Relaxed surfaces of MgPK2 (P4/nmm)

Miller indices refer to the conventional cell with roughly a = 4.5 Å, c = 15.4 Å. A slab's termination, or an adsorbate's site, needn't be the most stable one. Unless it was free, the lattice is the bulk crystal's, which may come from another functional.

A (001) slab (4 K, 2 Mg and 2 P atoms), relaxed in r2SCAN with the first 3 atoms held:
8
Lattice="4.4522 0 0 0 4.4522 0 0 0 27.3624" pbc="T T F"
P 3.339 3.339 11.871
K 1.113 1.113 13.149
K 3.339 3.339 16.11
K 3.339 3.339 7.752
P 1.113 1.113 9.061
Mg 3.339 1.113 10.464
Mg 1.113 3.339 10.464
K 1.113 1.113 19.614

A (001) slab (4 K, 2 Mg and 2 P atoms), relaxed in r2SCAN:
8
Lattice="4.4522 0 0 0 4.4522 0 0 0 26.8509" pbc="T T F"
K 1.113 1.113 7.715
K 3.339 3.339 10.744
P 1.113 1.113 12.019
Mg 3.339 1.113 13.425
Mg 1.113 3.339 13.425
P 3.339 3.339 14.832
K 1.113 1.113 16.107
K 3.339 3.339 19.136
